Relaxed structures from a DFT study of an N vacancy near the interface of Si3N4 on Si(111)

They can include metastable forms and reference structures, such as a clean host or a free molecule. Learned potentials proposed many of the starting structures, and made any amorphous part.

A periodic cell (H25N82Si172, charge -1), relaxed in r2SCAN:
279
Lattice="11.5491 0 0 0 13.3358 0 -0.9832 0.6514 26.3475" pbc="T T T"
Si 1.648 3.291 0.409
Si 7.452 6.474 0.445
Si 11.162 6.654 0.462
Si 3.635 6.895 0.558
Si 3.579 0.152 0.66
Si 11.237 0.245 0.721
Si 5.292 3.539 0.668
Si 1.782 10.17 0.668
Si 5.692 10.191 0.722
Si 9.322 10.207 0.936
Si 9.376 3.343 0.973
Si 7.511 0.155 1.148
Si 1.665 5.619 1.124
Si 11.325 8.97 1.259
Si 7.477 8.822 1.378
Si 3.684 9.072 1.449
Si 3.511 2.316 1.52
Si 5.464 5.71 1.496
Si 1.622 12.384 1.478
Si 7.277 2.448 1.574
Si 9.345 5.623 1.58
Si 5.484 12.38 1.561
Si 11.354 2.358 1.679
Si 9.446 12.389 1.812
Si 1.686 5.653 3.629
Si 11.334 8.991 3.714
Si 3.643 9.032 3.808
Si 7.455 8.955 3.784
Si 1.642 12.368 3.843
Si 3.553 2.354 3.872
Si 7.391 2.398 3.918
Si 5.522 5.719 3.864
Si 9.365 5.684 3.918
Si 5.504 12.374 3.894
Si 11.322 2.349 3.995
Si 9.438 12.361 4.089
Si 1.701 7.871 4.517
Si 3.577 4.584 4.607
Si 11.332 4.597 4.631
Si 9.405 7.922 4.611
Si 3.578 11.25 4.609
Si 7.434 11.219 4.612
Si 1.68 1.225 4.734
Si 5.486 1.264 4.69
Si 9.337 1.284 4.73
Si 7.425 4.601 4.701
Si 5.528 7.925 4.665
Si 11.35 11.187 4.686
Si 1.698 7.887 6.918
Si 5.515 1.274 7.042
Si -0.248 4.588 7.003
Si 3.592 4.582 7.002
Si 7.445 4.6 7.047
Si 5.518 7.935 7.021
Si 9.382 7.92 6.977
Si -0.228 11.249 7.025
Si 3.595 11.257 6.953
Si 7.421 11.255 6.981
Si 1.682 1.254 7.08
Si 9.342 1.268 7.082
Si 1.695 10.122 7.718
Si 9.358 10.152 7.717
Si 1.659 3.493 7.843
Si -0.232 6.806 7.751
Si 3.605 6.789 7.796
Si 7.437 6.824 7.791
Si 5.5 10.167 7.8
Si -0.26 13.496 7.835
Si 3.614 13.455 7.796
Si 5.531 3.496 7.856
Si 9.362 3.483 7.858
Si 7.407 13.475 7.857
Si 1.691 10.165 10.042
Si 9.35 10.162 10.039
Si -0.233 6.803 10.101
Si 7.414 6.819 10.143
Si 3.63 13.457 10.132
Si 1.645 3.509 10.223
Si 5.565 3.503 10.247
Si 9.344 3.468 10.238
Si 3.625 6.774 10.169
Si 5.494 10.178 10.166
Si -0.258 13.54 10.206
Si 7.396 13.477 10.254
Si -0.252 9.063 10.716
Si 3.608 2.352 10.842
Si 3.558 9.013 10.846
Si 7.44 9.055 10.849
Si 9.354 5.729 10.874
Si 1.691 12.386 10.875
Si 9.367 12.356 10.875
Si 1.68 5.745 11.014
Si -0.281 2.432 11.118
Si 5.545 5.717 11.117
Si 5.469 12.356 11.119
Si 7.44 2.342 11.166
Si -0.283 9.082 13.003
Si 3.594 2.359 13.141
Si 9.347 5.809 13.195
Si 3.47 9.048 13.161
Si 7.387 9.086 13.17
Si 9.37 12.348 13.195
Si 1.664 12.457 13.213
Si 1.766 5.811 13.406
Si 7.454 2.312 13.649
Si -0.309 2.573 13.556
Si 5.584 5.741 13.57
Si 5.392 12.325 13.566
Si 9.356 8.053 13.879
Si -0.211 11.259 13.879
Si 1.653 1.372 14.04
Si 5.424 8.101 14.029
Si 7.444 11.254 14.03
Si 3.629 4.487 14.108
Si 1.52 8.07 14.085
Si -0.262 5.044 14.212
Si 3.377 11.129 14.181
Si 9.514 1.071 14.286
Si 5.296 1.221 14.359
Si 7.626 4.665 14.35
H 7.638 11.057 15.499
N 9.669 8.234 15.597
N 0.126 11.231 15.62
N 1.937 1.466 15.749
N 3.506 3.897 15.716
N 5.368 8.713 15.653
H 7.061 2.167 15.799
N -0.552 5.887 15.827
N 1.026 8.445 15.807
N 2.983 10.47 15.823
N 9.81 13.582 15.842
N 8.084 4.824 16.045
H 9.35 9.124 15.97
N 4.758 1.253 16.093
H 6.118 8.369 16.25
Si 3.317 2.26 16.34
Si -0.434 7.632 16.323
Si 1.31 10.126 16.328
H 1.504 0.796 16.394
Si 9.711 5.023 16.647
Si -0.615 12.405 16.648
H -0.299 3.2 16.663
Si 4.281 9.596 16.652
N 7.145 2.261 16.811
N 10.272 3.4 16.838
Si 8.738 13.367 17.192
Si 7.099 3.953 17.273
Si 4.01 4.414 17.305
N 7.015 13.029 17.296
Si 5.93 1.176 17.399
N 5.622 4.624 17.511
H 3.219 7.654 17.546
H 8.178 7.88 17.542
H 3.479 12.487 17.585
H 1.993 5.49 17.695
N 5.181 10.613 17.699
N 9.642 11.907 17.654
N 0.612 13.089 17.704
N 3.638 8.538 17.824
N 3.23 2.894 17.921
N 0.966 10.435 18.02
N 2.935 5.562 18.065
N 10.831 8.179 18.051
Si 6.569 11.541 18.086
H 0.268 0.587 18.177
N 9.575 5.827 18.168
Si 9.649 2.719 18.275
N 9.382 1.046 18.413
Si 9.268 7.453 18.41
N 7.808 10.389 18.544
N 3.174 12.211 18.514
N 8.182 3.621 18.641
Si 1.507 11.984 18.705
H 10.084 5.398 18.934
N 5.133 1.468 19.034
Si 0.072 9.369 19.047
H 0.161 3.531 19.125
Si 9.219 11.228 19.137
Si 4.395 11.199 19.184
Si 4.41 8.422 19.342
N -0.575 2.894 19.403
N 6.101 8.138 19.395
H 7.337 1.108 19.545
Si 3.758 2.572 19.48
N 5.818 12.107 19.527
Si 7.32 9.276 19.692
Si 3.07 5.614 19.78
Si 8.689 0.68 19.928
N 8.466 7.804 19.997
N 10.319 10.172 20.005
H 1.635 1.879 20.06
Si 7.824 4.192 20.182
N 3.69 7.166 20.193
Si 5.54 13.63 20.219
N 4.075 4.193 20.27
N 6.636 5.43 20.277
N 4.08 9.873 20.284
N 8.57 12.343 20.305
N 1.167 9.051 20.36
N 1.43 12.028 20.43
Si 6.828 7.031 20.478
N 2.514 1.96 20.568
N 1.512 6.141 20.56
H 9.066 7.908 20.825
N 9.324 4.522 20.932
Si 2.174 7.737 20.859
Si 10.412 3.152 20.987
N 9.195 1.82 21.124
N 6.802 3.255 21.238
Si 5.529 4.429 21.203
N 7.165 9.956 21.222
Si 1.341 10.568 21.379
N 4.31 13.112 21.355
N 6.58 0.667 21.576
Si 2.652 12.722 21.636
Si 7.709 11.574 21.717
N 0.371 3.901 21.771
Si 10.198 10.115 21.787
Si 0.693 5.559 21.943
Si 7.642 1.961 21.962
Si 3.719 9.768 22.06
N 6.543 7.364 22.155
Si 2.268 1.631 22.31
N 2.709 11.096 22.344
N 2.681 8.371 22.393
Si 9.49 4.994 22.539
Si 6.558 8.993 22.549
N 0.131 10.468 22.527
N -0.812 6.194 22.55
N 9.092 11.17 22.596
Si 5.475 13.211 22.63
N 5.194 5.014 22.832
N 9.606 8.697 22.751
N 6.499 11.913 22.998
N 0.7 1.718 23.116
H 2.67 5.546 23.111
N 5.041 9.589 23.07
N 8.093 5.466 23.309
N 1.74 5.923 23.292
N 3.383 2.567 23.359
Si 0.195 3.348 23.407
N 10.032 3.53 23.375
Si 6.495 6.099 23.378
N 7.905 1.842 23.641
Si 10.489 7.477 23.652
Si 1.981 7.586 23.785
Si 8.882 9.918 23.784
Si 4.468 3.834 23.96
N 5.045 0.605 24.091
N 0.421 8.224 24.145
N 7.26 9.543 24.076
Si 5.931 10.685 24.074
Si 0.177 9.959 24.184
Si 6.458 1.54 24.557
Si 9.182 2.615 24.571
N 5.802 3.073 24.727
Si 0.56 1.516 24.838
Si 3.612 1.461 24.826
N 10.147 10.16 24.901
H 6.495 3.752 25.031
Si 8.389 5.677 24.994
H 3.911 8.053 24.968
H 1.889 11.406 24.954
N 0.698 3.323 25.09
N 6.765 6.423 25.14
N 9.692 6.868 25.125
N 2.987 7.681 25.169
H 4.947 12.275 25.238
N 2.01 0.695 25.304
N 10.344 1.384 25.327
H 3.349 5.485 25.284
N 1.115 10.838 25.277
H 10.105 11.079 25.323
N 3.919 4.65 25.354
N 5.066 11.27 25.396
N 8.605 4.009 25.571
H 7.738 13.361 25.614
N 7.179 0.825 25.89
H 8.135 11.262 25.853

A periodic cell (H25N82Si172, charge +1), relaxed in r2SCAN:
279
Lattice="11.5491 0 0 0 13.3358 0 -0.9832 0.6514 26.3475" pbc="T T T"
Si 1.664 3.349 0.44
Si 7.509 6.491 0.488
Si 11.225 6.697 0.501
Si 3.692 6.976 0.599
Si 3.542 0.131 0.669
Si 11.199 0.274 0.72
Si 5.32 3.579 0.749
Si 1.789 10.2 0.675
Si 5.699 10.209 0.723
Si 9.451 3.335 0.886
Si 9.328 10.217 0.937
Si 7.486 0.147 1.097
Si 1.724 5.673 1.149
Si 11.339 9.005 1.287
Si 7.485 8.84 1.387
Si 3.526 2.325 1.53
Si 7.337 2.458 1.539
Si 5.5 5.758 1.528
Si 3.692 9.127 1.501
Si 1.603 12.41 1.481
Si 9.405 5.623 1.569
Si 5.478 12.39 1.567
Si 11.391 2.381 1.687
Si 9.42 12.405 1.789
Si 1.716 5.679 3.641
Si 11.343 9.008 3.728
Si 7.459 8.971 3.79
Si 3.646 9.063 3.846
Si 3.575 2.362 3.882
Si 7.432 2.413 3.893
Si 5.544 5.744 3.885
Si 9.395 5.681 3.91
Si 1.641 12.4 3.858
Si 5.489 12.402 3.898
Si 11.334 2.37 4.001
Si 9.429 12.387 4.07
Si 1.709 7.89 4.534
Si 3.598 4.599 4.61
Si 11.36 4.617 4.634
Si 9.413 7.929 4.6
Si 7.429 11.239 4.597
Si 3.574 11.278 4.627
Si 1.69 1.252 4.742
Si 5.517 1.29 4.679
Si 9.354 1.302 4.732
Si 7.449 4.612 4.689
Si 5.536 7.947 4.682
Si 11.339 11.21 4.674
Si 1.7 7.893 6.927
Si 5.529 1.293 7.033
Si -0.238 4.605 7.001
Si 3.601 4.592 7.003
Si 7.459 4.612 7.033
Si 5.523 7.946 7.032
Si 9.387 7.929 6.97
Si -0.23 11.267 7.013
Si 3.591 11.277 6.964
Si 7.418 11.27 6.97
Si 1.685 1.272 7.085
Si 9.349 1.283 7.08
Si 1.689 10.13 7.703
Si 9.357 10.165 7.702
Si 1.663 3.512 7.84
Si 5.546 3.513 7.842
Si 9.371 3.5 7.844
Si -0.232 6.818 7.759
Si 3.609 6.797 7.802
Si 7.447 6.832 7.787
Si 5.5 10.178 7.791
Si -0.259 13.511 7.827
Si 3.622 13.477 7.785
Si 7.414 13.487 7.846
Si 1.68 10.16 10.021
Si 9.347 10.171 10.028
Si -0.24 6.811 10.114
Si 7.421 6.823 10.14
Si 3.629 13.468 10.117
Si 1.637 3.526 10.217
Si 5.574 3.519 10.228
Si 9.345 3.484 10.22
Si 3.622 6.776 10.179
Si 5.49 10.177 10.15
Si -0.263 13.549 10.195
Si 7.398 13.483 10.24
Si -0.261 9.071 10.721
Si 3.609 2.374 10.795
Si 3.549 9.019 10.834
Si 7.439 9.059 10.832
Si 1.684 12.379 10.827
Si 9.351 5.732 10.894
Si 9.366 12.364 10.867
Si 1.672 5.755 11.026
Si -0.292 2.444 11.1
Si 7.449 2.352 11.134
Si 5.553 5.724 11.114
Si 5.468 12.353 11.081
Si -0.3 9.086 13.012
Si 3.589 2.394 13.083
Si 9.342 5.806 13.225
Si 3.452 9.049 13.151
Si 7.383 9.084 13.152
Si 9.357 12.347 13.19
Si 1.642 12.433 13.151
Si 1.745 5.82 13.428
Si -0.323 2.574 13.538
Si 5.383 12.314 13.508
Si 7.47 2.325 13.606
Si 5.598 5.75 13.571
Si 1.638 1.346 13.916
Si 9.343 8.052 13.89
Si -0.229 11.265 13.882
Si 5.415 8.112 14.008
Si 7.429 11.249 14.006
Si 3.633 4.519 14.091
Si 1.501 8.081 14.101
Si 5.327 1.226 14.219
Si 3.354 11.14 14.15
Si 9.516 1.064 14.281
Si -0.277 5.038 14.254
Si 7.631 4.65 14.386
H 7.613 11.042 15.475
N 1.959 1.393 15.613
N 9.648 8.228 15.613
N 5.351 8.74 15.629
N 0.111 11.26 15.628
N 3.523 3.903 15.701
H 7.239 2.092 15.772
N 1.001 8.457 15.833
N 2.947 10.494 15.805
N -0.581 5.863 15.888
N 9.812 13.62 15.869
N 4.789 1.233 15.951
H 9.34 9.126 15.979
Si 3.333 2.214 16.134
N 8.087 4.729 16.107
H 6.121 8.44 16.222
H 1.465 0.835 16.31
Si -0.458 7.629 16.344
Si 1.283 10.151 16.335
Si 4.237 9.601 16.609
Si 9.71 4.988 16.743
Si 10.919 12.423 16.663
N 7.209 2.144 16.792
H -0.281 3.151 16.804
N 10.343 3.416 17.113
Si 5.95 1.046 17.223
N 7.013 12.937 17.218
Si 8.723 13.381 17.192
Si 7.098 3.822 17.307
Si 3.976 4.289 17.346
H 3.144 7.685 17.524
H 3.381 12.429 17.529
N 5.581 4.375 17.643
H 8.154 7.844 17.554
N 5.11 10.619 17.676
N 9.624 11.914 17.667
N 0.577 13.133 17.737
N 3.108 2.711 17.76
H 1.99 5.411 17.78
N 3.597 8.551 17.791
N 0.95 10.479 18.043
Si 6.553 11.464 18.031
N 10.808 8.181 18.079
H 0.181 0.601 18.22
N 2.917 5.392 18.194
N 9.529 5.811 18.249
Si 9.242 7.447 18.438
N 9.316 1.014 18.497
Si 9.643 2.682 18.47
N 7.793 10.326 18.51
N 3.145 12.311 18.514
N 8.125 3.557 18.719
N 5.098 1.244 18.849
Si 1.468 12.036 18.751
H 10.093 5.421 18.996
Si 3.567 1.885 19.069
Si 0.043 9.401 19.054
Si 9.18 11.197 19.124
Si 4.362 11.238 19.176
Si 4.365 8.483 19.313
H 7.164 0.935 19.427
N 6.045 8.14 19.412
N 5.853 12.021 19.498
H -0.019 3.528 19.623
Si 7.287 9.254 19.694
N -0.666 2.761 19.777
Si 8.501 0.577 19.923
Si 2.976 5.73 19.872
N 8.411 7.778 20.02
N 10.277 10.166 20.011
Si 5.554 13.531 20.15
H 1.594 1.782 20.235
Si 7.646 4.187 20.201
N 3.608 7.271 20.171
N 6.465 5.437 20.311
N 4.036 9.925 20.265
N 8.496 12.27 20.318
N 1.133 9.148 20.382
N 2.569 2.003 20.452
Si 6.755 7.035 20.509
N 1.414 12.132 20.491
N 1.446 6.265 20.643
N 3.765 4.441 20.799
Si 2.131 7.857 20.887
H 9 7.902 20.854
N 9.159 4.463 20.99
N 8.87 1.677 21.165
Si 9.974 2.931 21.214
N 6.6 3.252 21.244
N 7.137 9.917 21.23
N 4.253 13.012 21.214
Si 5.427 4.508 21.377
Si 1.317 10.646 21.409
N 6.45 0.64 21.529
Si 2.723 3.307 21.629
Si 7.681 11.511 21.732
Si 10.189 10.095 21.791
Si 2.66 12.758 21.757
Si 7.386 1.945 21.996
N 1.13 3.963 22.007
Si 3.718 9.828 22.046
Si 0.92 5.652 22.139
N 6.545 7.345 22.202
N 2.686 8.466 22.398
N 2.686 11.119 22.389
Si 9.54 5.026 22.513
N 0.098 10.517 22.541
Si 6.533 8.979 22.569
N 9.063 11.116 22.604
Si 5.364 13.161 22.566
N -0.676 6.083 22.659
N 9.639 8.644 22.762
N 10.197 3.338 23.029
N 5.303 5.017 23.038
N 6.471 11.929 22.981
N 3.427 2.821 23.112
N 5.032 9.617 23.058
N 0.867 1.599 23.288
N 8.21 5.524 23.349
H 2.866 5.766 23.297
Si 0.435 3.233 23.398
N 1.919 6.106 23.456
Si 6.582 6.116 23.47
Si 2.721 1.146 23.61
N 7.733 1.916 23.657
Si 10.565 7.469 23.693
Si 8.879 9.867 23.794
N 4.779 0.629 23.91
Si 2.073 7.766 23.86
Si 4.464 3.853 24.096
N 7.244 9.538 24.085
Si 5.922 10.699 24.076
N 0.459 8.289 24.158
Si 0.159 10.013 24.196
Si 6.205 1.444 24.542
Si 9.171 2.559 24.458
N 10.132 10.161 24.912
Si 0.51 1.559 24.971
N 5.627 2.96 24.967
Si 8.495 5.698 25.041
H 1.961 11.326 24.971
N 0.614 3.378 25.126
H 3.956 8.375 25.072
H 6.398 3.578 25.212
N 6.865 6.429 25.199
N 9.779 6.893 25.166
N 3.064 7.919 25.234
H 4.785 12.249 25.176
N 2.1 0.857 25.304
N 10.284 1.37 25.3
N 1.095 10.903 25.281
H 10.049 11.085 25.319
N 3.837 4.646 25.449
H 3.192 5.42 25.381
N 5.029 11.273 25.384
N 8.755 3.988 25.464
H 7.519 13.157 25.527
N 6.948 13.949 25.788
H 8.132 11.256 25.851

A periodic cell (H25N82Si172, net moment 1 μB), relaxed in r2SCAN:
279
Lattice="11.5491 0 0 0 13.3358 0 -0.9832 0.6514 26.3475" pbc="T T T"
Si 1.624 3.332 0.486
Si 7.452 6.465 0.453
Si 11.18 6.677 0.488
Si 3.658 6.955 0.596
Si 3.511 0.119 0.659
Si 11.221 0.257 0.662
Si 5.288 3.572 0.698
Si 1.777 10.171 0.68
Si 5.695 10.179 0.735
Si 9.409 3.322 0.883
Si 9.314 10.203 0.94
Si 7.481 0.142 1.124
Si 1.686 5.663 1.148
Si 11.322 8.981 1.292
Si 7.478 8.811 1.391
Si 3.509 2.312 1.514
Si 7.303 2.453 1.539
Si 9.356 5.606 1.545
Si 5.464 5.735 1.519
Si 3.682 9.107 1.501
Si 1.588 12.386 1.466
Si 5.465 12.374 1.551
Si 11.347 2.35 1.675
Si 9.435 12.398 1.776
Si 1.693 5.67 3.642
Si 11.331 8.998 3.729
Si 7.451 8.957 3.791
Si 3.637 9.052 3.847
Si 1.637 12.392 3.848
Si 3.566 2.353 3.873
Si 7.41 2.409 3.894
Si 5.526 5.731 3.881
Si 9.371 5.674 3.896
Si 5.481 12.394 3.889
Si 11.313 2.354 3.994
Si 9.429 12.379 4.062
Si 1.699 7.881 4.532
Si 3.584 4.59 4.6
Si 11.339 4.603 4.619
Si 9.407 7.918 4.596
Si 7.427 11.228 4.579
Si 3.57 11.267 4.62
Si 1.681 1.243 4.727
Si 5.505 1.277 4.676
Si 9.339 1.29 4.727
Si 7.434 4.604 4.69
Si 5.529 7.935 4.676
Si 11.339 11.2 4.668
Si 1.699 7.893 6.928
Si 5.524 1.286 7.035
Si -0.244 4.596 6.995
Si 3.598 4.584 6.998
Si 7.452 4.606 7.038
Si 5.522 7.942 7.029
Si 9.384 7.922 6.967
Si -0.228 11.264 7.011
Si 3.592 11.274 6.961
Si 7.419 11.267 6.961
Si 1.684 1.267 7.077
Si 9.344 1.276 7.08
Si -0.23 6.812 7.746
Si 1.693 10.131 7.709
Si 9.359 10.16 7.694
Si 1.663 3.504 7.836
Si 5.54 3.505 7.845
Si 9.369 3.492 7.848
Si 3.61 6.791 7.792
Si 7.446 6.828 7.784
Si 5.503 10.177 7.788
Si -0.257 13.506 7.825
Si 3.62 13.472 7.786
Si 7.412 13.48 7.847
Si 1.688 10.175 10.035
Si 9.352 10.172 10.025
Si -0.229 6.813 10.1
Si 7.427 6.826 10.138
Si 3.633 13.469 10.124
Si 1.647 3.522 10.218
Si 5.573 3.512 10.238
Si 9.348 3.478 10.23
Si 3.633 6.778 10.169
Si 5.498 10.187 10.157
Si 7.4 13.482 10.247
Si -0.255 13.551 10.201
Si -0.251 9.073 10.715
Si 3.612 2.365 10.824
Si 3.56 9.022 10.831
Si 7.446 9.062 10.837
Si 9.364 5.734 10.876
Si 1.694 12.395 10.864
Si 9.373 12.365 10.869
Si 1.685 5.756 11.01
Si -0.279 2.443 11.11
Si 5.562 5.723 11.11
Si 5.473 12.363 11.106
Si 7.447 2.348 11.151
Si -0.283 9.097 13.008
Si 3.592 2.378 13.122
Si 3.471 9.056 13.15
Si 9.369 5.813 13.201
Si 7.392 9.091 13.162
Si 9.371 12.354 13.194
Si 1.662 12.467 13.204
Si 1.771 5.825 13.407
Si 7.46 2.318 13.633
Si -0.31 2.577 13.552
Si 5.615 5.747 13.567
Si 5.392 12.334 13.553
Si 9.36 8.056 13.88
Si -0.211 11.275 13.89
Si 1.653 1.382 14.024
Si 5.426 8.106 14.015
Si 7.442 11.26 14.022
Si 3.648 4.511 14.082
Si 1.52 8.085 14.09
Si -0.248 5.045 14.231
Si 3.372 11.14 14.169
Si 9.514 1.075 14.286
Si 5.297 1.237 14.325
Si 7.663 4.655 14.358
H 7.634 11.059 15.493
N 9.669 8.222 15.606
N 5.351 8.712 15.646
N 0.12 11.26 15.641
N 1.925 1.494 15.74
N 3.526 3.927 15.696
H 7.119 2.113 15.8
N 1.022 8.463 15.823
N 2.968 10.488 15.82
N -0.533 5.87 15.867
N 9.813 13.624 15.873
H 9.367 9.122 15.969
N 4.748 1.275 16.063
N 8.155 4.746 16.064
H 6.106 8.383 16.243
Si 3.311 2.29 16.305
Si -0.43 7.628 16.328
Si 1.3 10.15 16.341
H 1.488 0.841 16.394
Si 4.257 9.596 16.63
Si 9.762 4.992 16.714
Si 10.921 12.427 16.671
N 7.172 2.208 16.816
H -0.235 3.141 16.777
N 10.396 3.422 17.096
Si 8.715 13.399 17.194
Si 7.133 3.9 17.267
Si 4.034 4.428 17.281
N 6.996 13.013 17.273
Si 5.904 1.157 17.359
N 5.652 4.57 17.525
H 3.192 7.663 17.54
H 8.167 7.866 17.539
H 3.41 12.456 17.571
H 2.024 5.502 17.657
N 5.151 10.607 17.689
N 9.618 11.926 17.666
N 3.607 8.55 17.815
N 0.581 13.113 17.761
N 3.209 2.929 17.888
N 0.955 10.464 18.05
N 2.956 5.587 18.052
N 10.827 8.176 18.065
Si 6.55 11.522 18.053
H 0.204 0.595 18.235
N 9.559 5.82 18.216
Si 9.676 2.692 18.441
Si 9.26 7.452 18.41
N 9.34 1.028 18.487
N 7.791 10.37 18.526
N 3.147 12.228 18.526
N 8.172 3.585 18.679
Si 1.484 12.014 18.76
N 5.066 1.46 18.998
H 10.122 5.438 18.968
Si 0.064 9.377 19.049
Si 9.197 11.209 19.127
Si 4.374 11.21 19.172
Si 4.397 8.444 19.318
Si 3.734 2.589 19.428
N 6.081 8.136 19.379
H 7.197 0.996 19.469
N 5.81 12.097 19.495
H 0.032 3.499 19.597
Si 7.304 9.262 19.675
N -0.641 2.758 19.757
Si 3.058 5.652 19.764
Si 8.528 0.597 19.916
H 1.675 1.587 20
N 8.438 7.791 19.999
N 10.302 10.163 20.007
Si 7.726 4.201 20.167
N 3.692 7.19 20.186
Si 5.457 13.607 20.159
N 3.994 4.196 20.301
N 6.554 5.436 20.28
N 4.071 9.889 20.278
N 8.516 12.286 20.326
N 1.161 9.081 20.375
N 2.461 1.966 20.523
Si 6.787 7.034 20.475
N 1.429 12.085 20.514
N 1.525 6.184 20.602
H 9.03 7.912 20.829
N 9.233 4.492 20.946
Si 2.192 7.786 20.863
N 8.929 1.673 21.183
Si 10.018 2.949 21.201
N 6.696 3.254 21.214
Si 5.453 4.442 21.227
N 7.148 9.916 21.22
N 4.249 12.998 21.28
Si 1.34 10.582 21.41
N 6.427 0.663 21.541
Si 7.717 11.499 21.723
Si 10.209 10.076 21.782
Si 2.661 12.702 21.772
Si 7.421 1.934 21.972
Si 3.74 9.79 22.046
Si 2.004 2.578 22.08
N 0.952 3.968 22.059
Si 0.918 5.643 22.089
N 6.517 7.34 22.162
N 2.714 8.418 22.385
N 2.696 11.069 22.406
Si 9.489 5.06 22.488
N 0.119 10.472 22.539
N -0.686 6.082 22.646
Si 6.547 8.966 22.552
N 9.091 11.101 22.599
Si 5.422 13.1 22.553
N 9.646 8.629 22.745
N 5.201 4.983 22.887
N 6.522 11.904 22.998
N 0.74 1.789 23.108
N 10.049 3.399 23.078
N 5.053 9.604 23.064
N 3.359 2.675 23.159
H 2.862 5.753 23.21
N 8.14 5.516 23.311
N 1.916 6.075 23.415
Si 6.502 6.087 23.4
Si 0.201 3.421 23.495
N 7.742 1.869 23.645
Si 10.557 7.455 23.687
Si 3.16 0.983 23.782
Si 2.073 7.73 23.842
Si 8.896 9.848 23.783
Si 4.4 3.827 24.001
N 4.86 13.874 23.962
N 7.267 9.504 24.073
Si 5.953 10.665 24.087
N 0.462 8.254 24.154
Si 0.171 9.98 24.197
Si 6.278 1.456 24.549
Si 9.14 2.553 24.465
Si 0.575 1.574 24.828
N 5.594 2.948 24.857
N 10.143 10.134 24.905
Si 8.425 5.691 25.013
H 2.011 11.212 24.994
N 0.601 3.378 25.146
N 6.78 6.395 25.147
N 9.731 6.877 25.139
H 3.963 8.291 25.072
N 2.128 0.859 25.24
N 10.34 1.355 25.225
H 6.309 3.603 25.168
N 3.047 7.883 25.227
H 4.886 12.233 25.225
H 3.218 5.437 25.319
N 1.102 10.873 25.282
H 10.057 11.046 25.336
N 3.841 4.643 25.378
N 5.06 11.241 25.393
N 8.698 3.974 25.458
H 7.572 13.197 25.558
N 6.986 0.645 25.815
H 8.125 11.233 25.846
